Relaxed structures from a DFT study of interstitial O near the interface of amorphous HfO2 on amorphous In3GaZn2O8

They can include metastable forms and reference structures, such as a clean host or a free molecule. Learned potentials proposed many of the starting structures, and made any amorphous part.

A periodic cell (Ga10Hf40In30O161Zn20), relaxed in r2SCAN:
261
Lattice="11 0 0 0 11 0 0 0 26.6804" pbc="T T T"
O 4.335 5.738 0.338
In 1.715 9.25 0.278
O 5.06 0.007 0.518
O 3.462 8.257 0.734
Ga 0.827 4.086 0.752
O 10.496 5.394 0.918
In 9.611 1.837 0.962
Zn 5.059 1.875 1.088
O 0.388 7.787 1.143
O 6.992 5.294 1.433
Zn 6.891 7.38 1.427
O 7.401 9.655 1.489
O 8.838 7.337 1.59
In 9.598 9.385 1.802
O 0.572 2.616 1.92
O 0.687 10.215 1.91
In 1.866 0.956 1.996
O 1.93 5.053 1.99
In 4.857 9.502 1.962
In 3.647 6.503 2.121
Zn 7.209 0.419 2.285
In 8.872 5.26 2.345
O 3.56 2.159 2.417
Ga 0.721 6.454 2.417
O 9.222 0.404 2.482
O 6.415 2.273 2.514
Zn 5.916 4.116 2.471
O 9.13 3.195 2.763
O 5.376 7.604 2.765
O 3.12 10.408 2.93
Zn 3.017 3.795 3.299
O 2.104 7.338 3.305
O 4.588 5.017 3.476
O 5.774 10.708 3.542
O 10.496 5.912 3.674
In 1.526 9.25 3.704
Zn 4.235 0.856 3.827
O 10.251 9.083 3.891
Zn 7.741 2.436 3.972
In 10.986 3.384 3.985
O 7.876 5.616 4.239
O 0.686 1.27 4.251
In 9.938 0.124 4.514
In 5.763 6.578 4.667
In 9.23 7.37 4.677
O 1.848 3.938 4.795
O 7.998 0.69 4.941
O 7.276 8.094 4.873
In 6.633 9.943 5.319
O 3.49 1.352 5.479
O 9.778 3.645 5.637
O 7.039 3.095 5.68
O 3.832 6.913 5.667
O 1.845 9.307 5.755
Ga 8.075 4.649 5.858
In 1.533 1.164 6.22
In 2.606 5.265 6.215
O 4.738 9.713 6.321
O 6.308 5.51 6.367
O 10.655 0.041 6.511
Ga 3.352 8.471 6.514
O 9.899 7.936 6.553
Ga 4.248 0.416 6.89
Zn 5.487 3.588 6.871
In 7.624 1.426 6.958
Zn 0.318 9.172 6.972
O 7.463 10.35 7.199
O 5.561 1.568 7.405
O 8.818 5.316 7.441
O 3.817 4.236 7.502
O 1.005 5.538 7.458
In 10.574 3.978 7.659
O 2.724 0.303 7.888
O 0.849 2.259 7.91
Ga 9.149 7.052 7.94
O 9.075 2.32 8.08
Zn 6.363 6.062 8.175
O 2.846 8.094 8.25
In 10.313 0.575 8.555
O 7.539 7.555 8.744
O 6.334 4.076 8.796
O 0.497 9.76 8.849
Zn 1.476 6.727 8.957
In 7.029 9.677 9.089
Zn 2.135 1.934 9.339
O 10.419 7.018 9.285
Zn 5.418 1.299 9.411
In 2.64 9.792 9.51
In 4.315 4.461 9.556
O 4.967 10.368 9.588
O 7.287 1.175 9.695
In 8.014 3.345 9.748
O 9.059 10.018 9.726
O 10.041 4.233 9.782
O 5.279 6.43 9.824
O 3.993 2.436 9.866
O 2.655 5.66 10.217
Ga 10.517 8.794 10.248
O 10.436 1.189 10.512
O 2.321 0.447 10.728
O 1.359 8.034 10.682
Ga 9.8 5.895 10.771
In 7.022 7.064 10.989
In 3.775 7.199 11.109
In 8.534 0.546 11.249
O 1.664 2.96 11.158
O 8.005 5.248 11.157
O 6.661 9.097 11.162
O 9.166 7.651 11.332
In 10.613 3.022 11.574
O 3.562 9.159 11.619
Ga 5.167 10.129 11.559
Zn 0.773 0.378 11.836
O 8.496 2.675 11.756
In 3.577 1.924 11.906
O 4.077 4.086 12.054
In 2.039 4.79 12.078
O 10.818 9.684 12.075
O 5.449 0.888 12.229
O 10.871 5.206 12.154
O 5.431 6.771 12.54
In 1.373 8.341 12.764
Zn 8.046 4.197 12.89
O 10.838 1.51 13.143
In 9.16 8.779 13.112
O 8.092 10.69 13.051
Ga 4.991 5.111 13.245
O 2.629 6.59 13.155
O 2.644 1.008 13.548
O 5.259 9.853 13.688
O 6.394 4.089 13.789
O 10.745 7.437 13.788
O 1.258 3.929 13.916
Zn 5.895 8.037 13.999
O 7.753 7.733 14.13
Hf 6.393 0.429 14.215
Zn 3.417 10.368 14.27
O 9.198 4.561 14.393
Hf 10.972 5.545 14.352
O 2.282 8.781 14.637
Zn 9.812 0.75 14.682
Hf 1.22 2.035 14.672
O 4.319 5.308 14.981
O 5.213 1.934 15.096
Hf 3.122 6.989 15.332
O 0.551 0.041 15.387
O 8.11 0.495 15.393
Zn 8.316 6.768 15.634
O 10.47 2.475 15.651
O 4.886 7.971 15.672
Hf 5.809 3.919 15.761
O 1.516 5.847 15.808
O 2.477 2.379 16.229
O 9.989 5.91 16.248
O 3.192 10.714 16.23
O 5.919 10.787 16.21
O 10.941 8.294 16.311
O 7.465 2.822 16.393
Hf 9.246 3.856 16.428
O 6.936 5.475 16.378
Hf 1.432 9.793 16.642
Hf 4.353 1.23 16.845
O 7.603 7.965 17.111
Hf 5.748 8.943 17.205
Hf 7.764 0.935 17.315
O 4.647 3.429 17.343
O 2.487 7.834 17.308
O 0.133 4.134 17.603
Hf 0.635 6.371 17.6
O 9.41 10.66 17.717
O 10.684 8.243 17.767
Hf 2.02 3.329 17.904
O 9.252 2.097 18.215
O 8.61 4.667 18.222
O 5.925 1.299 18.327
Hf 7.045 6.013 18.355
O 5.272 7.404 18.445
O 4.442 9.926 18.54
O 1.273 10.689 18.475
Hf 8.815 8.872 18.553
O 7.131 10.046 18.586
O 3.35 1.9 18.681
O 2.157 5.207 18.706
O 0.885 2.157 19.12
Hf 10.475 0.581 19.22
Hf 10.038 3.696 19.437
O 5.949 4.824 19.363
Hf 3.564 8.163 19.384
Hf 5.212 3.009 19.451
O 10.659 5.885 19.524
O 8.257 7.166 19.573
O 1.479 7.753 19.817
Hf 2.472 0.694 20.097
O 9.943 9.506 20.104
Hf 5.845 10.728 20.088
O 6.795 2.435 20.521
Hf 1.504 5.798 20.645
O 4.478 1.072 20.747
O 9.804 1.949 20.692
O 8.698 4.49 20.747
O 3.611 6.576 20.652
O 2.701 9.742 20.77
O 5.059 9.05 20.933
O 0.611 0.202 21.006
O 4.256 3.703 21.147
O 0.463 4 21.054
Hf 9.287 6.329 21.178
Hf 0.689 9.093 21.238
O 7.302 10.656 21.409
O 2.266 1.938 21.732
O 0.084 6.981 21.919
Hf 7.464 3.484 22.006
Hf 0.281 2.152 22.091
O 8.04 7.621 22.129
Hf 4.38 5.507 22.216
O 6.396 5.212 22.393
O 2.246 5.649 22.542
Hf 3.886 9.147 22.616
Hf 4.12 2.168 22.663
Hf 8.202 9.536 22.689
O 10.217 9.401 22.842
O 1.946 8.576 22.855
O 4.179 0.046 23.128
O 8.841 5.364 23.1
O 6.166 2.366 23.269
O 8.885 2.609 23.279
O 4.783 7.374 23.288
O 4.017 4.067 23.631
O 0.584 0.677 23.74
O 0.422 3.255 23.825
Hf 7.245 6.595 23.82
Hf 1.333 6.867 23.839
O 7.253 8.66 24.28
O 8.604 10.928 24.273
O 3.196 1.849 24.571
Hf 9.716 4.203 24.553
Hf 7.507 1.709 24.69
Hf 10.495 10.252 24.721
O 6.12 0.193 24.929
O 10.916 5.906 24.919
O 3.736 9.208 24.874
O 5.743 5.793 25.01
O 2.789 6.303 25.066
Hf 4.114 0.131 25.271
Hf 1.16 1.898 25.28
O 0.57 8.501 25.264
O 8.035 3.513 25.499
O 8.388 6.279 25.506
Hf 3.851 4.314 25.604
Hf 4.471 7.381 25.602
Hf 7.262 9.898 26.093
O 10.834 0.576 26.225
O 10.588 3.128 26.209
O 9.272 9.154 26.234
O 5.286 3.138 26.348
O 2.158 3.514 26.291
Zn 6.745 4.683 26.312
Hf 10.018 7.114 26.367
O 2.373 0.313 26.517
O 6.026 8.29 26.572
O 7.912 0.968 26.654

A periodic cell (Ga10Hf40In30O161Zn20), relaxed in r2SCAN:
261
Lattice="11 0 0 0 11 0 0 0 26.6804" pbc="T T T"
In 1.768 9.22 0.337
O 4.379 5.706 0.352
O 5.115 10.976 0.517
Ga 0.865 4.069 0.746
O 3.529 8.232 0.743
In 9.653 1.828 0.954
O 10.542 5.384 0.956
Zn 5.091 1.844 1.082
O 0.411 7.775 1.202
O 7.025 5.257 1.434
Zn 6.925 7.346 1.421
O 7.423 9.639 1.487
O 8.866 7.321 1.626
In 9.637 9.368 1.833
O 0.604 2.607 1.923
In 1.898 0.938 1.974
O 1.965 5.026 2.01
In 4.911 9.484 1.977
O 0.732 10.197 1.956
In 3.682 6.476 2.124
Zn 7.244 0.396 2.287
O 3.587 2.14 2.412
In 8.899 5.244 2.355
O 9.254 0.391 2.489
O 6.44 2.245 2.511
Zn 5.933 4.093 2.469
Ga 0.757 6.428 2.45
O 9.153 3.178 2.767
O 5.416 7.577 2.772
O 3.161 10.381 2.943
Zn 3.036 3.766 3.313
O 2.152 7.311 3.329
O 4.61 4.991 3.492
O 5.812 10.689 3.565
O 10.531 5.88 3.706
Zn 4.271 0.844 3.817
In 1.584 9.225 3.757
O 10.292 9.073 3.923
Zn 7.766 2.403 3.967
In 10.994 3.389 3.983
O 7.898 5.615 4.238
O 0.699 1.286 4.265
In 9.974 0.118 4.529
In 5.779 6.563 4.675
In 9.251 7.359 4.683
O 1.869 3.881 4.829
O 7.29 8.073 4.918
O 8.032 0.67 4.957
In 6.655 9.929 5.347
O 3.517 1.354 5.46
O 9.787 3.644 5.648
O 7.047 3.074 5.661
O 3.868 6.888 5.75
Ga 8.08 4.631 5.845
O 1.878 9.19 5.823
In 1.551 1.298 6.218
In 2.611 5.247 6.224
O 6.307 5.464 6.356
O 4.753 9.702 6.368
O 10.708 0.072 6.532
O 9.893 7.972 6.554
Ga 3.397 8.435 6.614
Ga 4.253 0.42 6.879
Zn 5.483 3.573 6.854
In 7.627 1.432 6.96
Zn 0.316 9.199 6.979
O 7.473 10.361 7.223
O 5.564 1.566 7.414
O 8.801 5.349 7.423
O 0.994 5.561 7.441
O 3.8 4.187 7.503
In 10.541 4.012 7.674
O 2.709 0.358 7.85
O 0.841 2.322 7.927
Ga 9.113 7.095 7.925
O 9.066 2.328 8.093
Zn 6.43 6.031 8.159
O 2.948 8.094 8.417
In 10.316 0.59 8.569
O 7.518 7.58 8.736
O 6.339 4.046 8.787
O 0.513 9.755 8.877
Zn 1.385 6.705 8.971
In 7.019 9.687 9.107
O 10.378 7.028 9.267
Zn 5.407 1.33 9.424
Zn 2.082 2.057 9.385
In 4.328 4.45 9.548
In 2.627 9.945 9.471
O 4.925 10.406 9.582
O 7.272 1.18 9.728
O 9.059 10.04 9.729
In 8.004 3.336 9.772
O 10.01 4.256 9.8
O 5.311 6.395 9.76
O 3.969 2.45 9.894
O 2.647 5.645 10.177
Ga 10.497 8.791 10.263
O 10.418 1.239 10.518
O 2.264 0.532 10.737
In 3.719 7.361 10.677
O 1.274 7.915 10.743
Ga 9.755 5.923 10.773
In 6.952 7.062 11.082
O 6.568 9.087 11.136
O 1.616 3.026 11.172
O 7.959 5.265 11.163
In 8.542 0.565 11.268
O 9.129 7.676 11.306
O 3.464 9.185 11.546
In 10.583 3.064 11.635
Ga 5.091 10.148 11.56
O 8.469 2.698 11.796
Zn 0.731 0.391 11.859
In 3.519 1.964 11.943
O 4.003 4.094 12.086
In 2 4.865 12.068
O 10.78 9.696 12.059
O 5.391 0.921 12.213
O 10.822 5.266 12.173
O 5.154 6.832 12.444
In 1.303 8.346 12.792
Zn 8.045 4.246 12.912
O 8.005 10.658 13.023
In 9.067 8.784 13.088
O 10.77 1.502 13.159
Ga 4.925 5.17 13.214
O 2.194 6.492 13.432
O 2.572 1.009 13.563
O 5.152 9.875 13.629
O 6.367 4.211 13.77
O 7.593 7.547 13.835
O 1.168 3.909 13.92
O 10.617 7.573 13.926
Zn 5.762 8.046 13.927
Hf 6.303 0.459 14.175
Zn 3.339 10.378 14.328
O 9.187 4.678 14.413
Hf 0.026 5.655 14.38
Zn 9.754 0.733 14.71
Hf 1.149 2.054 14.686
O 2.2 8.791 14.681
O 4.266 5.331 14.966
O 5.163 1.995 15.055
O 8.014 0.524 15.345
Zn 8.209 6.625 15.389
Hf 3.053 6.975 15.367
O 0.454 10.961 15.374
O 4.803 8.009 15.617
O 10.403 2.454 15.674
Hf 5.765 3.943 15.732
O 1.473 5.828 15.934
O 5.778 10.815 16.114
O 2.43 2.413 16.224
O 7.453 2.881 16.347
O 9.976 6.008 16.257
O 3.095 10.751 16.28
Hf 9.25 3.916 16.43
O 6.881 5.503 16.369
Hf 1.349 9.755 16.65
Hf 4.294 1.267 16.819
O 7.526 8.048 16.774
Hf 5.687 8.998 17.137
Hf 7.744 0.999 17.276
O 4.614 3.47 17.332
O 2.451 7.841 17.302
O 10.792 8.336 17.333
O 9.444 10.758 17.547
O 0.106 4.154 17.626
Hf 0.609 6.45 17.682
Hf 2.012 3.375 17.912
Hf 8.912 8.819 18.001
O 9.207 2.148 18.221
O 8.588 4.695 18.205
O 5.911 1.324 18.27
Hf 7.016 6.047 18.32
O 5.285 7.43 18.395
O 7.141 10.062 18.4
O 1.262 10.702 18.446
O 4.423 9.938 18.538
O 3.342 1.916 18.674
O 2.169 5.227 18.748
Hf 10.467 0.663 19.132
O 0.893 2.175 19.11
O 8.355 7.284 19.299
Hf 5.223 3.017 19.429
Hf 10.014 3.755 19.45
O 5.955 4.85 19.36
Hf 3.6 8.17 19.406
O 10.682 5.928 19.526
O 9.572 9.778 19.712
O 1.485 7.778 19.841
Hf 5.929 10.699 20.029
Hf 2.48 0.66 20.063
O 6.845 2.463 20.453
O 4.53 1.036 20.701
O 9.803 2.004 20.676
O 8.695 4.644 20.729
Hf 1.53 5.782 20.687
O 3.64 6.592 20.683
O 2.753 9.744 20.812
O 0.532 0.112 20.945
O 5.109 9.025 20.878
O 9.743 8.953 20.86
O 0.494 3.994 21.039
O 4.262 3.676 21.131
Hf 9.298 6.511 21.088
Hf 0.81 9.048 21.386
O 7.327 10.617 21.422
O 2.271 1.853 21.712
Hf 7.532 3.48 21.954
O 0.147 6.923 21.964
Hf 0.283 2.138 22.083
O 7.888 7.574 22.066
Hf 4.427 5.469 22.221
O 6.428 5.143 22.416
Hf 4.165 2.122 22.634
O 2.301 5.619 22.568
Hf 4.006 9.117 22.611
Hf 8.34 9.473 22.624
O 2.068 8.526 22.903
O 4.249 0.02 23.117
O 8.91 5.426 23.098
O 10.36 9.237 23.069
O 6.226 2.321 23.201
O 8.958 2.616 23.226
O 4.891 7.34 23.289
O 4.071 4.016 23.624
O 0.581 0.669 23.743
O 0.468 3.256 23.803
Hf 7.285 6.566 23.819
Hf 1.374 6.829 23.876
O 8.68 10.914 24.226
O 7.408 8.629 24.274
O 3.226 1.805 24.546
Hf 9.744 4.217 24.525
Hf 7.568 1.669 24.632
Hf 10.535 10.233 24.807
O 6.175 0.17 24.921
O 3.846 9.178 24.864
O 5.785 5.748 25.022
O 10.978 5.879 24.971
O 2.855 6.268 25.066
Hf 4.165 0.103 25.27
Hf 1.2 1.903 25.255
O 0.653 8.47 25.341
O 8.062 3.483 25.435
O 8.443 6.231 25.539
Hf 3.909 4.288 25.598
Hf 4.53 7.348 25.611
Hf 7.315 9.872 26.076
O 10.621 3.144 26.196
O 10.921 0.602 26.279
O 2.208 3.497 26.291
Zn 6.81 4.644 26.309
O 9.33 9.151 26.281
O 5.327 3.105 26.35
Hf 10.064 7.088 26.397
O 2.441 0.268 26.527
O 6.106 8.244 26.542
O 7.983 0.945 26.613

A periodic cell (Ga10Hf40In30O161Zn20), relaxed in r2SCAN:
261
Lattice="11 0 0 0 11 0 0 0 26.6804" pbc="T T T"
O 4.399 5.736 0.347
In 1.749 9.242 0.278
O 5.086 0.018 0.53
Ga 0.847 4.086 0.746
O 3.513 8.26 0.724
In 9.64 1.842 0.949
O 10.525 5.398 0.95
Zn 5.083 1.881 1.106
O 0.437 7.78 1.145
O 7.034 5.3 1.43
Zn 6.927 7.389 1.427
O 7.423 9.674 1.476
O 8.874 7.354 1.593
In 9.62 9.402 1.803
O 0.596 2.612 1.916
O 0.707 10.214 1.905
In 1.892 0.954 1.974
O 1.964 5.055 1.981
In 4.882 9.513 1.971
In 3.673 6.509 2.113
Zn 7.228 0.422 2.3
O 3.579 2.158 2.429
In 8.9 5.267 2.361
Ga 0.748 6.447 2.427
O 9.241 0.418 2.483
O 6.449 2.281 2.512
Zn 5.943 4.128 2.457
O 9.156 3.2 2.772
O 5.406 7.611 2.758
O 3.133 10.406 2.931
Zn 3.035 3.803 3.295
O 2.134 7.341 3.305
O 4.613 5.021 3.47
O 5.784 10.716 3.554
O 10.517 5.93 3.69
In 1.536 9.25 3.707
Zn 4.233 0.854 3.845
O 10.263 9.092 3.896
Zn 7.761 2.444 3.979
In 10.997 3.376 3.996
O 7.887 5.623 4.247
O 0.686 1.275 4.273
In 9.941 0.128 4.523
In 5.767 6.581 4.669
In 9.238 7.38 4.68
O 1.858 3.952 4.784
O 8 0.692 4.947
O 7.279 8.098 4.883
In 6.63 9.944 5.333
O 3.483 1.342 5.495
O 9.777 3.647 5.645
O 7.033 3.098 5.681
O 3.833 6.913 5.682
O 1.838 9.303 5.763
Ga 8.072 4.651 5.864
In 1.525 1.156 6.241
In 2.595 5.271 6.22
O 4.733 9.71 6.339
O 6.302 5.511 6.371
O 10.646 0.037 6.526
Ga 3.343 8.468 6.53
O 9.883 7.942 6.565
Ga 4.242 0.412 6.91
Zn 5.478 3.592 6.874
In 7.609 1.432 6.96
Zn 0.309 9.17 6.984
O 7.45 10.358 7.214
O 5.548 1.574 7.422
O 3.803 4.234 7.503
O 8.804 5.315 7.452
O 0.99 5.532 7.465
In 10.556 3.976 7.673
O 2.713 0.298 7.903
O 0.831 2.256 7.926
Ga 9.114 7.057 7.943
O 9.054 2.323 8.09
Zn 6.33 6.063 8.181
O 2.818 8.089 8.263
In 10.287 0.573 8.568
O 6.308 4.078 8.806
O 7.505 7.558 8.75
O 0.474 9.758 8.865
Zn 1.44 6.719 8.966
In 7.003 9.681 9.103
O 10.384 7.017 9.287
Zn 5.394 1.311 9.433
Zn 2.103 1.935 9.362
In 2.616 9.794 9.52
In 4.285 4.453 9.559
O 4.954 10.376 9.596
O 7.262 1.188 9.719
O 9.028 10.023 9.737
In 7.988 3.346 9.758
O 10.014 4.233 9.801
O 5.24 6.427 9.826
O 3.959 2.435 9.894
O 2.614 5.633 10.227
Ga 10.482 8.79 10.253
O 10.402 1.197 10.523
O 2.284 0.447 10.743
O 1.312 8.008 10.703
Ga 9.763 5.899 10.775
In 6.973 7.062 11.007
In 3.714 7.189 11.098
O 1.618 2.949 11.187
O 7.966 5.251 11.168
O 6.637 9.101 11.189
In 8.507 0.552 11.269
O 9.128 7.649 11.333
In 10.572 3.024 11.603
O 3.522 9.151 11.581
Ga 5.125 10.123 11.571
Zn 0.733 0.373 11.848
O 8.462 2.684 11.775
In 3.525 1.911 11.941
O 4.024 4.068 12.091
In 1.996 4.776 12.102
O 10.764 9.682 12.067
O 5.405 0.889 12.242
O 10.835 5.235 12.17
O 5.353 6.766 12.54
In 1.3 8.337 12.778
Zn 8.007 4.205 12.903
In 9.092 8.783 13.103
O 8.066 10.716 13.089
O 10.764 1.481 13.156
O 2.541 6.577 13.178
Ga 4.942 5.106 13.262
O 2.565 0.981 13.575
O 5.171 9.851 13.671
O 6.359 4.106 13.808
O 1.168 3.89 13.935
O 10.67 7.492 13.869
Zn 5.821 8.04 13.996
O 7.677 7.703 14.08
Hf 6.313 0.422 14.231
Zn 3.337 10.355 14.346
O 9.165 4.564 14.409
Hf 10.93 5.569 14.358
O 2.198 8.771 14.644
Zn 9.708 0.69 14.674
Hf 1.12 2.003 14.692
O 4.27 5.299 14.998
O 5.162 1.947 15.097
Hf 3.067 6.99 15.331
O 0.404 10.916 15.393
O 8.018 0.437 15.456
Zn 8.254 6.74 15.588
O 10.38 2.411 15.679
O 4.83 7.975 15.677
Hf 5.764 3.917 15.775
O 1.444 5.86 15.804
O 2.42 2.382 16.211
O 9.959 5.965 16.236
O 5.753 10.755 16.155
O 3.04 10.717 16.303
O 7.433 2.831 16.405
Hf 9.22 3.868 16.437
O 6.902 5.474 16.376
Hf 1.288 9.723 16.702
Hf 4.267 1.213 16.827
O 7.598 7.999 17.049
O 2.354 7.816 17.215
Hf 5.735 8.958 17.194
Hf 7.752 0.959 17.357
O 4.575 3.445 17.352
O 10.705 8.3 17.41
O 0.119 4.15 17.588
Hf 0.602 6.442 17.614
O 9.443 10.701 17.771
Hf 2.017 3.362 17.886
O 9.221 2.147 18.24
O 8.611 4.692 18.218
O 5.878 1.293 18.285
Hf 7.013 6.01 18.354
O 5.261 7.384 18.415
Hf 8.914 8.807 18.392
O 4.432 9.909 18.548
O 7.134 10.068 18.508
O 1.223 10.684 18.494
O 3.306 1.889 18.668
O 2.183 5.213 18.711
O 0.861 2.19 19.111
Hf 10.453 0.685 19.221
Hf 5.186 2.994 19.434
Hf 10.051 3.768 19.441
O 5.953 4.797 19.373
O 10.716 5.943 19.515
O 8.233 7.166 19.481
Hf 3.679 8.16 19.49
O 1.614 7.768 19.873
Hf 5.866 10.744 20.05
Hf 2.453 0.683 20.089
O 10.169 8.74 20.151
O 6.828 2.411 20.43
O 9.155 9.808 20.363
O 4.479 1.072 20.708
O 9.788 2.029 20.715
Hf 1.585 5.785 20.66
O 3.707 6.525 20.685
O 8.736 4.602 20.753
O 5.099 9.008 20.898
O 2.773 9.793 20.864
O 0.538 0.132 20.962
O 0.508 4.017 21.041
Hf 9.354 6.464 21.135
O 4.289 3.683 21.164
Hf 0.864 9.061 21.373
O 7.092 10.76 21.578
O 2.259 1.896 21.725
Hf 7.513 3.458 21.913
O 0.209 6.946 21.97
Hf 0.283 2.184 22.106
O 8.018 7.665 22.058
Hf 4.465 5.478 22.258
O 6.48 5.179 22.396
O 2.329 5.604 22.557
Hf 8.261 9.589 22.581
Hf 4.154 2.149 22.658
Hf 4.012 9.152 22.659
O 10.304 9.387 22.835
O 2.099 8.519 22.926
O 4.238 0.061 23.137
O 8.965 5.494 23.092
O 6.215 2.356 23.207
O 8.933 2.663 23.234
O 4.917 7.374 23.293
O 0.606 0.692 23.723
O 4.09 4.032 23.654
O 0.454 3.283 23.818
Hf 7.314 6.625 23.793
Hf 1.391 6.806 23.855
O 7.392 8.685 24.245
O 8.669 10.961 24.205
Hf 9.728 4.254 24.537
Hf 7.553 1.714 24.64
O 3.217 1.839 24.566
Hf 10.525 10.251 24.711
O 6.168 0.207 24.933
O 3.852 9.211 24.877
O 5.816 5.792 25.003
O 0.002 5.882 24.989
O 2.879 6.276 25.057
Hf 4.162 0.144 25.288
Hf 1.184 1.91 25.266
O 0.615 8.492 25.256
O 8.059 3.517 25.458
O 8.453 6.255 25.502
Hf 3.89 4.308 25.618
Hf 4.55 7.368 25.607
Hf 7.322 9.905 26.065
O 10.878 0.584 26.211
O 10.611 3.145 26.198
O 9.325 9.172 26.237
O 2.193 3.508 26.296
Zn 6.795 4.685 26.307
O 5.322 3.135 26.365
Hf 10.063 7.117 26.379
O 2.41 0.299 26.517
O 6.113 8.28 26.535
O 7.975 0.971 26.608
